Relaxed structures: P63/mmc Zr2N2S(0001) on P63/mmc WSe2(0001)

7 cells of Zr2N2S(0001) on 9 of WSe2(0001), with [1-540] along [11-20]; the film is strained by +3.6% and +3.6% in the plane and −2.3% along its normal. The learned potential PET-MAD placed the film on the substrate, for up to three pairs of terminations. DFT then relaxed up to 6 Å on each side of the interface, with the rest of the substrate held and the rest of the film rigid, and the same atoms of each slab alone.

The interface (56 N, 28 S, 72 Se, 36 W and 56 Zr atoms), relaxed in r2SCAN+rVV10:
248
Lattice="9.8979 0 0 -4.949 8.5719 0 0 0 64" pbc="T T F"
Se 1.656 0.946 7.215
Se 4.955 0.946 7.215
Se 8.255 0.946 7.215
Se 0.006 3.803 7.215
Se 3.306 3.803 7.215
Se 6.605 3.803 7.215
Se -1.643 6.66 7.215
Se 1.656 6.66 7.215
Se 4.955 6.66 7.215
W 0.004 1.898 8.879
W 3.303 1.898 8.879
W 6.602 1.898 8.879
W -1.646 4.755 8.879
W 1.653 4.755 8.879
W 4.953 4.755 8.879
W -3.296 7.613 8.879
W 0.004 7.613 8.879
W 3.303 7.613 8.879
Se 1.654 0.945 10.539
Se 4.953 0.945 10.539
Se 8.252 0.945 10.539
Se 0.004 3.802 10.539
Se 3.303 3.802 10.539
Se 6.603 3.802 10.539
Se -1.646 6.66 10.539
Se 1.653 6.66 10.539
Se 4.953 6.66 10.539
Se 0 1.905 13.855
Se 3.299 1.905 13.855
Se 6.599 1.905 13.855
Se -1.65 4.762 13.855
Se 1.65 4.762 13.855
Se 4.949 4.762 13.855
Se -3.299 7.619 13.855
Se 0 7.619 13.855
Se 3.299 7.619 13.855
W 1.65 0.952 15.521
W 4.949 0.952 15.521
W 8.248 0.952 15.521
W 0 3.81 15.521
W 3.299 3.81 15.521
W 6.599 3.81 15.521
W -1.65 6.667 15.521
W 1.65 6.667 15.521
W 4.949 6.667 15.521
Se 0 1.905 17.188
Se 3.299 1.905 17.188
Se 6.599 1.905 17.188
Se -1.65 4.762 17.188
Se 1.65 4.762 17.188
Se 4.949 4.762 17.188
Se -3.299 7.619 17.188
Se 0 7.619 17.188
Se 3.299 7.619 17.188
Se 1.65 0.952 20.397
Se 4.949 0.952 20.397
Se 8.248 0.952 20.397
Se 0 3.81 20.397
Se 3.299 3.81 20.397
Se 6.599 3.81 20.397
Se -1.65 6.667 20.397
Se 1.65 6.667 20.397
Se 4.949 6.667 20.397
W 0 1.905 22.063
W 3.299 1.905 22.063
W 6.599 1.905 22.063
W -1.65 4.762 22.063
W 1.65 4.762 22.063
W 4.949 4.762 22.063
W -3.299 7.619 22.063
W 0 7.619 22.063
W 3.299 7.619 22.063
Se 1.65 0.952 23.729
Se 4.949 0.952 23.729
Se 8.248 0.952 23.729
Se 0 3.81 23.729
Se 3.299 3.81 23.729
Se 6.599 3.81 23.729
Se -1.65 6.667 23.729
Se 1.65 6.667 23.729
Se 4.949 6.667 23.729
Se -0.048 1.917 26.993
Se 3.237 1.937 26.992
Se 6.542 1.922 26.971
Se -1.685 4.785 26.974
Se 1.6 4.788 26.982
Se 4.902 4.8 26.974
Se -0.051 7.647 26.983
Se 3.253 7.641 26.984
Se -3.338 7.652 26.997
W 4.888 0.982 28.647
W 8.188 0.97 28.648
W -0.045 3.824 28.649
W 3.253 3.849 28.647
W 6.553 3.834 28.625
W 1.599 6.693 28.648
W 1.6 0.979 28.673
W -1.689 6.686 28.653
W 4.909 6.699 28.654
Se -0.073 1.919 30.329
Se 6.533 1.935 30.293
Se 3.248 1.959 30.327
Se -1.692 4.77 30.3
Se 1.598 4.794 30.32
Se 4.917 4.795 30.298
Se -3.328 7.636 30.334
Se -0.043 7.649 30.32
Se 3.244 7.636 30.321
N 3.628 0.609 33.382
N 7.162 1.873 33.406
N 0.795 3.118 33.385
N 4.306 4.295 33.403
N -2.066 5.545 33.399
N 1.487 6.759 33.395
N 4.993 7.986 33.378
Zr -0.64 1.458 33.832
Zr 2.91 2.688 33.834
Zr -2.755 7.568 33.823
Zr 5.712 0.214 33.857
Zr 6.437 3.905 33.879
Zr 0.092 5.121 33.856
Zr 3.601 6.374 33.852
S 1.487 1.047 35.687
S 5.02 2.267 35.698
S -1.336 3.499 35.698
S 2.192 4.719 35.699
S 5.724 5.949 35.696
S -0.636 7.17 35.698
S 2.903 8.394 35.698
Zr 5.728 0.23 37.556
Zr -0.633 1.454 37.554
Zr 2.898 2.678 37.554
Zr 6.435 3.904 37.558
Zr 0.072 5.129 37.556
Zr 3.607 6.353 37.556
Zr -2.757 7.58 37.553
N 3.606 0.639 37.961
N 7.143 1.863 37.959
N 0.779 3.087 37.96
N 4.314 4.312 37.959
N -2.05 5.537 37.959
N 1.486 6.762 37.96
N 5.022 7.986 37.961
N 5.728 0.231 39.675
N -0.635 1.456 39.675
N 2.9 2.68 39.675
N 6.435 3.905 39.675
N 0.072 5.129 39.675
N 3.607 6.354 39.675
N -2.756 7.578 39.675
Zr 3.608 0.638 40.08
Zr 7.143 1.863 40.08
Zr 0.78 3.087 40.08
Zr 4.315 4.312 40.08
Zr -2.048 5.536 40.08
Zr 1.487 6.761 40.08
Zr 5.022 7.986 40.08
S 1.485 1.047 41.948
S 5.02 2.271 41.948
S -1.343 3.496 41.948
S 2.192 4.72 41.948
S 5.727 5.945 41.948
S -0.636 7.17 41.948
S 2.899 8.394 41.948
Zr 3.607 0.639 43.816
Zr 7.142 1.863 43.816
Zr 0.779 3.088 43.816
Zr 4.314 4.313 43.816
Zr -2.049 5.537 43.816
Zr 1.486 6.762 43.816
Zr 5.021 7.986 43.816
N 5.727 0.231 44.221
N -0.635 1.456 44.221
N 2.9 2.68 44.221
N 6.434 3.905 44.221
N 0.071 5.13 44.221
N 3.607 6.354 44.221
N -2.757 7.579 44.221
N 3.607 0.638 45.947
N 7.142 1.863 45.947
N 0.779 3.087 45.947
N 4.314 4.312 45.947
N -2.049 5.536 45.947
N 1.486 6.761 45.947
N 5.021 7.985 45.947
Zr 5.727 0.231 46.352
Zr -0.635 1.456 46.352
Zr 2.899 2.681 46.352
Zr 6.434 3.905 46.352
Zr 0.072 5.13 46.352
Zr 3.606 6.354 46.352
Zr -2.756 7.579 46.352
S 1.487 1.047 48.221
S 5.022 2.271 48.221
S -1.341 3.496 48.221
S 2.194 4.721 48.221
S 5.729 5.945 48.221
S -0.634 7.17 48.221
S 2.901 8.394 48.221
Zr 5.729 0.231 50.089
Zr -0.634 1.456 50.089
Zr 2.901 2.68 50.089
Zr 6.436 3.905 50.089
Zr 0.073 5.13 50.089
Zr 3.608 6.354 50.089
Zr -2.755 7.579 50.089
N 3.608 0.639 50.494
N 7.143 1.863 50.494
N 0.78 3.088 50.494
N 4.315 4.312 50.494
N -2.048 5.537 50.494
N 1.487 6.762 50.494
N 5.022 7.986 50.494
N 5.728 0.231 52.219
N -0.635 1.456 52.219
N 2.9 2.68 52.219
N 6.435 3.905 52.219
N 0.072 5.129 52.219
N 3.607 6.354 52.219
N -2.756 7.578 52.219
Zr 3.605 0.639 52.612
Zr 7.14 1.863 52.612
Zr 0.777 3.088 52.612
Zr 4.312 4.313 52.612
Zr -2.05 5.537 52.612
Zr 1.484 6.762 52.612
Zr 5.019 7.986 52.612
S 1.483 1.047 54.482
S 5.018 2.272 54.482
S -1.345 3.496 54.482
S 2.19 4.721 54.482
S 5.725 5.945 54.482
S -0.638 7.17 54.482
S 2.897 8.394 54.482
Zr 3.606 0.641 56.326
Zr 7.141 1.866 56.326
Zr 0.778 3.09 56.326
Zr 4.313 4.315 56.326
Zr -2.05 5.539 56.326
Zr 1.485 6.764 56.326
Zr 5.02 7.988 56.326
N 5.724 0.237 56.805
N -0.639 1.461 56.805
N 2.896 2.686 56.805
N 6.431 3.91 56.805
N 0.068 5.135 56.805
N 3.603 6.359 56.805
N -2.76 7.584 56.805

The strained slab of P63/mmc Zr2N2S(0001) alone (56 N, 28 S and 56 Zr atoms), relaxed in r2SCAN+rVV10:
140
Lattice="9.8979 0 0 -4.949 8.5719 0 0 0 38.4" pbc="T T F"
N 3.604 0.643 7.491
N 7.139 1.868 7.491
N 0.777 3.093 7.491
N 4.311 4.318 7.491
N -2.052 5.542 7.491
N 1.483 6.766 7.491
N 5.018 7.991 7.491
Zr 5.725 0.237 7.958
Zr -0.637 1.462 7.958
Zr 2.898 2.687 7.958
Zr 6.433 3.911 7.958
Zr 0.07 5.136 7.958
Zr 3.605 6.36 7.958
Zr -2.758 7.585 7.958
S 1.482 1.051 9.809
S 5.017 2.276 9.809
S -1.346 3.5 9.809
S 2.189 4.725 9.809
S 5.724 5.949 9.809
S -0.639 7.174 9.809
S 2.896 8.399 9.809
Zr 5.723 0.234 11.669
Zr -0.64 1.459 11.669
Zr 2.895 2.683 11.67
Zr 6.43 3.908 11.67
Zr 0.067 5.133 11.67
Zr 3.602 6.357 11.67
Zr -2.761 7.582 11.67
N 3.603 0.642 12.076
N 7.138 1.867 12.076
N 0.775 3.091 12.076
N 4.31 4.316 12.076
N -2.053 5.54 12.076
N 1.481 6.765 12.076
N 5.017 7.99 12.076
N 5.723 0.235 13.79
N -0.64 1.459 13.79
N 2.895 2.684 13.79
N 6.43 3.908 13.79
N 0.067 5.133 13.79
N 3.602 6.357 13.79
N -2.761 7.582 13.79
Zr 3.603 0.642 14.195
Zr 7.138 1.866 14.195
Zr 0.775 3.091 14.195
Zr 4.31 4.315 14.195
Zr -2.053 5.54 14.195
Zr 1.482 6.764 14.195
Zr 5.017 7.989 14.195
S 1.48 1.05 16.064
S 5.015 2.275 16.064
S -1.348 3.499 16.064
S 2.187 4.724 16.064
S 5.722 5.948 16.064
S -0.641 7.173 16.064
S 2.894 8.398 16.064
Zr 3.602 0.642 17.932
Zr 7.137 1.867 17.932
Zr 0.774 3.092 17.932
Zr 4.309 4.316 17.932
Zr -2.054 5.541 17.932
Zr 1.481 6.765 17.932
Zr 5.016 7.99 17.932
N 5.723 0.235 18.337
N -0.64 1.459 18.337
N 2.895 2.684 18.337
N 6.429 3.908 18.337
N 0.067 5.133 18.337
N 3.602 6.357 18.337
N -2.761 7.582 18.337
N 3.602 0.642 20.062
N 7.137 1.866 20.062
N 0.774 3.091 20.062
N 4.309 4.315 20.062
N -2.054 5.54 20.062
N 1.481 6.764 20.062
N 5.016 7.989 20.062
Zr 5.723 0.235 20.467
Zr -0.64 1.46 20.467
Zr 2.895 2.684 20.467
Zr 6.43 3.909 20.467
Zr 0.067 5.133 20.467
Zr 3.602 6.358 20.467
Zr -2.761 7.582 20.467
S 1.482 1.05 22.337
S 5.017 2.275 22.337
S -1.345 3.499 22.337
S 2.189 4.724 22.337
S 5.724 5.949 22.337
S -0.638 7.173 22.337
S 2.897 8.398 22.337
Zr 5.724 0.235 24.205
Zr -0.639 1.459 24.205
Zr 2.896 2.684 24.205
Zr 6.431 3.908 24.205
Zr 0.068 5.133 24.205
Zr 3.603 6.358 24.205
Zr -2.76 7.582 24.205
N 3.603 0.642 24.61
N 7.138 1.867 24.61
N 0.775 3.091 24.61
N 4.31 4.316 24.61
N -2.053 5.54 24.61
N 1.482 6.765 24.61
N 5.017 7.99 24.61
N 5.723 0.235 26.335
N -0.64 1.459 26.335
N 2.895 2.684 26.335
N 6.43 3.908 26.335
N 0.067 5.133 26.335
N 3.602 6.357 26.335
N -2.761 7.582 26.335
Zr 3.6 0.642 26.728
Zr 7.136 1.867 26.728
Zr 0.773 3.092 26.728
Zr 4.308 4.316 26.728
Zr -2.055 5.541 26.728
Zr 1.48 6.765 26.728
Zr 5.014 7.99 26.728
S 1.478 1.05 28.597
S 5.013 2.275 28.597
S -1.35 3.5 28.597
S 2.185 4.724 28.597
S 5.72 5.949 28.597
S -0.643 7.173 28.597
S 2.892 8.398 28.597
Zr 3.601 0.645 30.442
Zr 7.136 1.869 30.442
Zr 0.773 3.094 30.442
Zr 4.308 4.318 30.442
Zr -2.055 5.543 30.442
Zr 1.48 6.767 30.442
Zr 5.015 7.992 30.442
N 5.719 0.24 30.921
N -0.644 1.465 30.921
N 2.891 2.689 30.921
N 6.426 3.914 30.921
N 0.063 5.138 30.921
N 3.598 6.363 30.921
N -2.765 7.587 30.921
